Relaxed structures: amorphous La60Ta21Ti19 oxide

A learned potential made each cell by melting and quenching, and DFT then relaxed it at 0 K.

A cell of the glass, with its volume free (La21O63Ta7Ti7), relaxed in r2SCAN+rVV10:
98
Lattice="11.3228 0 0 0 11.3228 0 0 0 11.3228" pbc="T T T"
O 8.049 8.393 0.024
La 2.194 6.781 0.174
O 10.074 10.806 0.195
O 0.444 1.612 0.529
O 3.326 1.716 0.548
La 5.506 4.776 0.686
O 7.782 5.679 0.84
La 1.876 10.796 0.757
O 9.149 2.091 1.218
La 9.875 4.685 1.198
O 1.106 4.769 1.294
La 7.979 10.28 1.315
O 4.23 6.651 1.659
O 3.836 9.826 1.811
O 6.036 0.153 2.348
O 10.087 6.606 2.608
O 6.552 8.813 2.578
O 0.457 9.263 2.588
O 5.4 3.409 2.668
La 7.366 2.219 2.803
O 1.717 6.862 2.764
O 1.752 0.351 2.971
La 11.108 1.499 3.142
La 3.645 1.867 3.13
O 10.753 3.907 3.175
Ta 1.248 4.76 3.246
Ta 5.091 9.952 3.161
O 9.116 11.174 3.17
Ti 3.608 6.766 3.305
La 7.771 6.954 3.453
O 1.693 2.981 3.645
Ta 11.32 7.799 3.552
O 7.772 4.64 3.705
O 3.162 5.063 3.849
O 3.717 8.481 4.123
O 9.528 8.533 4.261
O 9.149 2.212 4.432
O 4.14 11.223 4.353
O 5.428 6.567 4.482
O 0.393 5.731 4.703
Ti 9.435 10.339 4.722
La 1.965 10.299 4.908
O 6.546 1.724 4.957
La 5.699 4.194 5.198
O 0.792 8.27 5.213
O 5.787 9.436 5.158
O 10.984 11.114 5.197
La 9.648 4.494 5.346
O 4.087 2.521 5.6
Ti 4.917 7.873 5.704
O 8.245 11.071 5.902
Ta 8.203 1.725 6.02
O 8.179 6.482 5.971
O 1.824 1.161 6.22
O 7.681 3.573 6.398
La 5.276 0.133 6.478
O 3.483 7.089 6.482
La 1.245 6.533 6.835
O 9.783 2.321 6.978
Ta 2.841 2.51 7.128
O 2.801 4.42 7.176
O 3.174 10.024 7.307
O 5.851 7.631 7.417
O 10.624 5.336 7.481
La 11.281 0.744 7.709
O 6.199 5.044 7.7
Ta 7.448 6.566 7.674
O 7.192 1.3 7.791
O 6.418 10.248 8.161
O 4.171 1.764 8.251
O 0.909 8.419 8.253
O 9.471 10.401 8.394
O 1.43 2.431 8.528
La 4.208 5.786 8.551
O 8.173 7.911 8.838
Ti 7.896 11.162 8.813
La 7.888 3.263 8.967
O 8.486 5.466 9.044
Ta 2.405 9.48 8.952
Ti 10.655 5.292 9.321
O 1.111 10.859 9.417
O 3.481 7.843 9.477
O 9.202 1.346 9.593
O 1.108 5.609 9.552
La 5.729 8.867 9.815
La 10.499 8.935 9.892
O 6.203 6.524 10.138
O 3.758 10.386 10.154
O 10.43 3.743 10.278
La 4.971 1.133 10.436
O 7.056 11.009 10.529
Ti 8.037 6.738 10.636
O 6.352 3.02 10.703
La 1.757 3.256 10.676
O 3.585 4.858 10.677
O 10.076 6.555 10.673
O 1.35 8.785 10.94
Ti 10.08 1.27 11.206

A cell of the glass, with its volume free (La22O67Ta8Ti7), relaxed in r2SCAN+rVV10:
104
Lattice="11.4728 0 0 0 11.4728 0 0 0 11.4728" pbc="T T T"
La 3.402 6.28 0.129
O 10.006 2.766 0.451
Ta 0.094 8.748 0.513
La 3.523 9.921 0.735
O 8.834 5.663 0.927
La 0.45 0.813 1.043
O 7.07 2.009 1.07
O 4.3 4.185 1.166
O 7.119 8.448 1.199
La 11.321 4.737 1.37
La 7.321 10.952 1.596
La 6.625 4.502 1.722
O 1.355 9.613 1.706
O 10.131 9.542 1.767
O 11.285 7.152 1.873
O 3.671 7.807 1.947
O 1.234 2.884 2.016
O 2.103 5.393 2.054
O 3.825 1.883 2.21
Ta 2.974 3.619 2.423
O 5.145 10.515 2.409
O 9.616 0.583 2.54
La 8.948 7.467 2.524
O 6.64 6.224 3.212
La 5.59 8.303 3.265
La 1.817 7.568 3.389
O 9.993 4.29 3.501
Ta 10.229 10.51 3.466
O 8.427 9.568 3.615
O 0.485 11.441 3.651
O 7.103 0.509 3.925
O 6.605 3.43 3.932
La 4.883 0.832 4.057
La 8.568 2.198 4.193
O 3.519 4.015 4.167
O 2.734 9.92 4.233
O 11.208 8.958 4.604
O 9.369 6.791 4.716
O 0.841 5.458 4.814
O 3.997 7.469 4.802
O 2.616 1.367 5.009
Ta 10.445 5.333 5.01
Ti 1.786 11.263 5.054
O 9.576 11.391 5.125
La 5.556 5.115 5.156
O 5.269 10.039 5.167
Ta 3.752 9.137 5.846
La 7.564 10.21 5.751
O 7.023 8.009 5.854
La 1.984 3.528 5.976
O 11.331 2.166 6.152
O 9.578 4.522 6.436
O 1.922 8.247 6.35
O 0.473 10.808 6.416
Ti 10.593 0.589 6.547
Ta 11.411 8.682 6.531
O 5.62 1.29 6.648
O 8.591 1.819 6.644
O 2.963 10.705 6.704
O 10.923 6.89 6.886
O 4.19 3.855 7.01
O 6.721 5.24 7.103
La 8.342 6.889 7.148
O 9.651 9.275 7.162
O 4.361 8.498 7.574
Ti 7.244 1.505 7.824
Ti 4.405 2.091 7.788
O 2.364 2.239 7.975
O 0.882 4.443 8.103
O 7.4 11.223 8.107
La 10.216 3.111 8.204
O 10.572 0.56 8.345
Ti 2.631 8.354 8.392
O 0.692 8.868 8.415
O 5.906 2.608 8.805
La 1.671 0.051 9.02
La 5.564 4.948 8.975
O 2.762 6.713 9.043
O 4.081 0.771 9.075
La 5.385 10.215 9.146
O 8.399 2.087 9.273
La 0.238 6.586 9.352
Ta 1.814 3.539 9.496
La 9.454 10.103 9.549
O 7.509 6.55 9.553
O 2.995 9.68 9.582
O 9.918 5.005 9.658
O 7.357 9.078 9.892
O 3.653 3.704 9.963
O 0.688 2.195 10.097
Ti 8.476 5.434 10.625
O 10.243 7.992 10.677
O 7.461 3.927 10.761
O 1.26 4.876 10.798
O 4.887 8.364 10.775
O 0.018 10.434 10.921
Ti 6.564 7.81 11.027
O 8.739 0.248 11.217
Ta 8.438 2.102 11.216
O 1.483 7.748 11.188
O 5.551 11.22 11.248
La 4.552 1.763 11.322
O 5.877 6.048 11.424
O 2.487 0.52 11.452

A cell of the glass, with its volume free (La22O65Ta8Ti6), relaxed in r2SCAN+rVV10:
101
Lattice="11.3893 0 0 0 11.3893 0 0 0 11.3893" pbc="T T T"
La 3.701 1.794 0.282
O 6.296 1.74 0.403
O 1.327 6.792 0.428
O 5.215 6.769 0.487
Ta 9.011 8.446 0.625
La 0.382 10.446 0.608
O 8.64 3.014 0.698
La 6.555 10.728 0.834
O 11.169 1.32 0.913
O 9.117 10.42 0.946
Ta 1.679 4.98 1.052
Ta 6.793 3.391 1.342
O 4.735 9.314 1.295
O 2.43 0.297 1.548
O 4.919 3.846 1.455
La 9.693 4.999 1.547
O 2.003 9.188 1.765
O 2.296 3.308 1.978
O 10.186 7.794 2.116
O 7.617 8.253 2.07
Ti 3.469 10.177 2.238
La 9.194 1.166 2.255
O 7.344 5.006 2.298
O 3.011 6.016 2.367
O 4.88 0.398 2.546
O 0.404 5.204 2.554
La 5.359 7.457 2.751
La 1.072 1.612 3.045
O 7.062 2.443 3.048
La 1.169 7.518 3.003
O 10.923 10.89 3.241
O 10.195 2.802 3.512
Ti 8.752 7.633 3.561
O 7.396 11.279 3.556
O 3.758 9.138 3.745
Ti 5.969 0.992 3.845
O 9.317 5.926 3.916
La 3.289 4.507 4.141
O 5.27 5.756 4.54
O 7.184 7.615 4.487
La 7.284 4.443 4.612
O 9.526 8.918 4.619
O 2.544 0.628 4.818
O 1.523 3.11 4.894
O 1.579 6.069 4.861
La 11.062 4.598 4.953
Ta 10.856 10.326 5.035
O 5.478 2.655 5.115
O 0.953 9.213 5.264
O 5.514 0.1 5.431
O 0.024 0.781 5.472
La 7.295 9.706 5.664
La 3.477 10.109 5.89
O 8.984 4.097 6.116
O 5.148 8.3 6.159
Ta 1.723 1.682 6.288
Ti 5.309 6.522 6.265
O 9.484 10.748 6.427
La 9.61 1.826 6.728
O 3.735 5.74 6.738
O 3.39 2.452 6.816
Ta 5.351 1.749 6.871
La 1.5 7.156 6.891
O 6.923 5.838 6.957
O 7.221 1.692 7.09
O 10.805 5.852 7.129
O 1.87 0.074 7.422
O 0.455 2.65 7.403
Ti 8.978 5.517 7.498
O 4.772 0.04 7.775
O 2.719 8.944 7.892
O 7.154 9.717 7.91
O 0.027 8.885 8.166
O 8.903 7.16 8.438
O 5.306 2.782 8.493
La 3.174 4.187 8.635
Ta 1.341 10.101 8.701
O 9.422 1.393 8.921
O 8.971 4.457 8.917
O 1.798 6.248 8.995
La 9.208 10.205 9.013
Ta 5.693 10.415 9.108
O 5.195 8.619 9.423
O 4.796 5.687 9.53
La 7.437 2.462 9.592
La 6.961 6.884 9.66
O 0.076 11.242 9.667
La 10.961 6.589 9.794
O 7.211 11.373 9.875
O 2.272 2.325 9.976
La 11.374 2.266 10.095
La 3.254 7.693 10.405
O 2.029 9.65 10.39
O 4.744 11.132 10.607
O 10.464 8.741 10.753
O 7.593 8.889 10.762
O 6.628 4.424 10.966
O 3.099 4.642 11.11
O 0.155 4.453 11.311
Ti 4.914 5.122 11.326
O 8.956 6.585 11.313

A cell of the glass, with its volume free (La21O63Ta7Ti7), relaxed in r2SCAN+rVV10:
98
Lattice="11.2389 0 0 0 11.2389 0 0 0 11.2389" pbc="T T T"
O 1.559 3.707 0.026
Ti 11.232 10.277 0.046
La 10.637 5.204 0.057
Ta 3.135 0.007 0.195
O 8.442 6.125 0.272
La 4.059 8.07 0.426
O 2.025 9.666 0.505
O 10.155 2.808 0.584
O 10.705 8.606 0.6
O 1.492 6.248 0.83
O 4.774 10.513 1.001
Ta 2.96 5.034 1.218
O 6.319 7.361 1.214
O 4.844 4.104 1.511
O 11.004 11.036 1.65
O 6.598 1.742 1.799
La 8.843 7.828 1.946
O 2.732 0.819 2.021
La 0.637 2.037 2.046
O 7.862 9.976 1.968
La 1.18 8.086 2.313
O 10.299 5.905 2.377
O 3.617 6.408 2.393
O 8.058 4.084 2.491
O 2.44 3.721 2.561
La 4.306 2.322 2.801
La 5.976 5.672 2.886
Ti 7.578 2.151 3.214
O 9.461 1.856 3.271
O 10.543 8.672 3.553
La 5.913 9.892 3.555
La 9.497 10.77 3.584
O 11.163 3.835 3.714
Ta 9.332 4.848 3.658
O 2.922 9.091 3.66
O 8.183 6.315 4.009
O 5.627 7.753 4.092
O 7.282 0.616 4.208
O 6.207 3.116 4.16
O 1.313 6.649 4.208
O 0.445 1.069 4.265
Ti 0.859 5.037 4.827
O 7.951 9.307 4.944
La 2.507 10.955 4.88
Ti 10.473 2.223 5.043
O 3.101 2.122 5.141
O 5.287 5.302 5.101
La 3.517 7.121 5.073
O 8.974 3.583 5.178
O 10.527 5.692 5.485
La 10.76 8.162 5.772
O 4.822 10.366 5.845
O 2.414 4.908 5.855
Ta 6.103 3.715 6.005
La 6.971 7.185 5.977
O 9.749 1.062 6.218
O 0.51 3.204 6.223
O 0.884 10.093 6.155
Ta 2.462 3.081 6.617
La 7.526 11.105 6.583
O 6.568 2.049 6.78
O 7.263 4.869 6.916
O 4.424 3.541 6.972
O 4.778 7.217 7.072
O 1.484 7.508 7.06
O 9.198 7.074 7.489
O 9.56 9.831 7.494
La 9.591 4.652 7.552
O 7.124 8.789 7.693
O 2.325 1.497 7.842
La 0.114 0.075 7.961
La 4.759 9.29 8.139
Ti 8.722 8.558 8.438
La 4.919 1.588 8.589
O 2.424 3.884 8.582
La 4.449 5.444 8.72
O 6.399 11.099 8.746
Ta 1.242 7.598 8.875
O 11.216 2.353 9.125
O 0.11 6.13 9.231
O 0.467 9.256 9.269
O 3.016 7.637 9.436
O 5.507 3.479 9.537
O 9.106 3.835 9.64
O 6.591 5.953 9.6
O 3.697 10.692 9.702
Ta 1.794 2.522 9.816
O 9.958 0.075 10.25
O 5.708 8.54 10.219
Ti 9.604 2.059 10.318
O 8.341 8.609 10.269
O 7.82 1.709 10.52
O 1.274 0.712 10.721
O 3.479 1.866 10.658
Ti 7.063 7.237 10.695
O 3.943 5.702 10.965
La 6.995 3.86 11.09
La 7.102 10.758 11.055

A cell of the glass, with its volume free (La21O63Ta7Ti7), relaxed in r2SCAN+rVV10:
98
Lattice="11.3671 0 0 0 11.3671 0 0 0 11.3671" pbc="T T T"
O 1.95 1.414 0.039
Ta 7.926 1.936 0.393
O 10.788 0.462 0.453
Ta 0.214 2.257 0.485
O 2.123 6.457 0.529
La 8.948 7.981 0.55
O 3.859 3.028 0.663
O 9.577 2.622 0.815
O 2.183 9.001 0.855
O 0.497 4.086 1.112
O 4.67 8.233 1.063
O 10.832 9.261 1.109
O 7.368 6.229 1.437
O 7.015 3.146 1.529
O 5.021 5.428 1.64
O 4.132 10.885 1.624
O 7.677 0.611 1.841
La 9.249 4.801 1.809
La 2.955 5.017 2.275
La 6.276 9.818 2.261
La 2.965 1.36 2.36
O 0.549 1.872 2.541
O 9.882 6.873 2.532
La 0.592 7.742 2.513
Ti 3.153 9.554 2.466
O 8.462 9.364 2.586
La 10.138 11.004 2.633
Ti 6.235 5.83 2.985
O 1.799 10.557 3.089
O 2.808 7.797 3.38
O 10.021 3.563 3.588
La 7.159 1.991 3.678
O 0.942 5.322 3.681
O 6.35 7.534 3.7
O 2.553 3.193 3.832
Ti 0.494 3.494 3.79
O 7.441 4.633 3.758
O 4.428 9.828 3.932
O 4.895 1.481 4.066
O 4.634 5.326 4.233
O 10.864 9.256 4.164
La 8.779 7.891 4.441
O 9.078 1.123 4.75
O 6.76 10.916 4.88
La 4.379 7.688 5.176
Ti 4.72 11.279 5.205
La 4.2 3.436 5.519
O 10.108 6.269 5.544
O 0.265 3.517 5.604
La 9.12 4.223 5.64
La 1.081 10.13 5.643
O 3.028 0.104 5.852
La 0.891 5.916 6.122
O 7.634 6.227 6.325
O 5.058 9.647 6.415
Ti 9.443 0.849 6.504
O 2.408 8.213 6.526
O 8.014 8.849 6.529
O 6.608 3.668 6.633
Ti 6.874 10.187 6.601
O 11.187 0.51 6.691
O 5.383 0.875 6.806
O 2.612 4.173 7.093
O 4.682 5.867 7.19
O 11.286 8.104 7.183
O 9.29 2.44 7.297
Ti 6.487 5.39 7.345
O 8.131 11.352 7.58
La 0.605 2.642 7.863
O 10.913 5.132 7.982
La 9.317 7.025 8.043
Ta 1.428 8.318 8.329
O 1.433 10.212 8.308
La 3.846 10.92 8.268
La 6.785 2.001 8.374
O 2.05 6.408 8.509
Ta 3.476 5.123 8.619
O 6.165 10.019 8.611
O 2.502 1.51 8.806
O 7.231 5.738 8.925
O 4.779 3.678 9.145
O 9.025 8.981 9.5
O 3.108 8.818 9.667
Ta 7.632 10.193 9.716
O 2.368 4.027 9.788
O 4.884 1.12 9.91
O 0.369 7.995 9.88
O 11.278 2.856 10.085
O 4.256 6.265 10.106
O 7.99 0.598 10.282
Ta 3.503 2.368 10.255
O 7.362 3.091 10.34
La 0.356 5.405 10.326
La 0.779 10.272 10.859
O 9.647 5.972 10.996
La 6.174 4.981 11.074
Ta 3.403 7.717 11.218
O 7.063 9.495 11.315

A cell of the glass, with its volume free (La22O67Ta8Ti7), relaxed in r2SCAN+rVV10:
104
Lattice="11.3741 0 0 0 11.3741 0 0 0 11.3741" pbc="T T T"
La 10.876 5.768 0.032
O 7.762 5.622 0.122
O 4.773 9.439 0.181
O 0.399 1.113 0.527
La 2.512 3.556 0.536
La 5.303 5.735 0.477
O 9.586 7.793 0.719
O 5.179 3.423 0.788
O 5.538 0.735 1.02
O 2.694 11.039 1.017
O 6.64 7.703 1.077
O 9.666 10.483 1.126
O 0.975 7.717 1.164
La 8.345 3.596 1.35
O 8.575 1.222 1.55
Ta 10.921 9.003 1.474
O 3.895 7.417 1.639
O 0.976 4.891 1.848
Ti 5.281 8.826 1.839
Ta 10.432 0.764 1.973
O 10.526 2.721 2.093
Ta 5.199 2.091 2.224
O 6.573 9.995 2.3
O 3.323 2.34 2.48
O 9.688 5.152 2.521
O 0.363 10.58 2.545
O 6.853 2.575 3.039
O 6.413 5.276 3.001
La 8.224 7.201 2.965
La 1.982 7.029 3.204
O 10.58 8.241 3.165
Ta 11.218 4.138 3.287
La 2.493 0.339 3.42
O 3.552 5.207 3.474
O 3.874 9.556 3.494
La 7.538 0.062 3.734
O 5.04 0.776 3.726
O 9.998 0.684 3.841
O 5.703 7.727 3.783
O 1.012 2.677 4.008
Ti 5.093 5.893 4.075
O 8.206 9.069 4.381
O 0.725 5.382 4.529
O 10.098 3.572 4.865
La 10.762 9.874 4.936
La 7.583 4.008 5.021
O 8.42 6.208 4.981
O 1.334 8.485 5.025
Ta 4.723 8.889 5.049
O 0.84 0.291 5.392
O 3.416 1.628 5.522
La 2.64 3.899 5.46
O 3.662 7.265 5.483
O 5.919 10.426 5.489
Ti 11.207 1.973 5.575
O 5.29 4.902 5.607
Ti 5.104 0.864 5.708
O 6.618 1.818 5.793
O 8.692 10.808 5.944
La 10.261 5.844 6.316
Ta 7.85 9.033 6.279
O 3.492 9.742 6.391
O 6.096 8.086 6.502
O 1.068 2.554 6.777
Ta 2.051 8.2 6.793
O 9.502 8.292 6.833
O 10.014 1.706 6.92
O 8.379 4.418 7.076
O 1.152 6.597 7.115
La 2.216 0.345 7.355
O 4.758 0.638 7.541
O 0.887 9.498 7.535
La 8.007 0.878 7.637
O 2.918 4.671 7.768
La 4.868 6.059 7.777
O 7.435 9.931 7.948
O 11.06 4.67 8.196
O 3.377 7.862 8.31
La 5.158 9.646 8.521
Ti 1.339 5.255 8.737
La 10.194 9.369 9.068
La 10.902 2.406 9.196
La 8.095 4.563 9.243
O 0.999 0.657 9.28
O 5.753 4.569 9.259
O 9.484 0.16 9.373
La 5.091 2.393 9.368
O 7.405 2.224 9.624
O 9.14 6.908 9.552
O 6.205 7.353 9.685
O 0.882 6.728 9.794
O 3.038 10.408 9.844
O 5.624 0.049 9.939
O 1.143 3.963 10.122
O 8.17 9.328 10.432
O 3.36 1.575 10.7
Ta 7.777 7.539 10.744
O 9.724 3.754 10.811
O 3.293 5.637 10.837
La 2.66 7.977 10.847
Ti 1.438 11.284 10.903
O 0.448 9.721 10.979
La 7.724 0.074 11.09
Ti 4.17 11.245 11.197
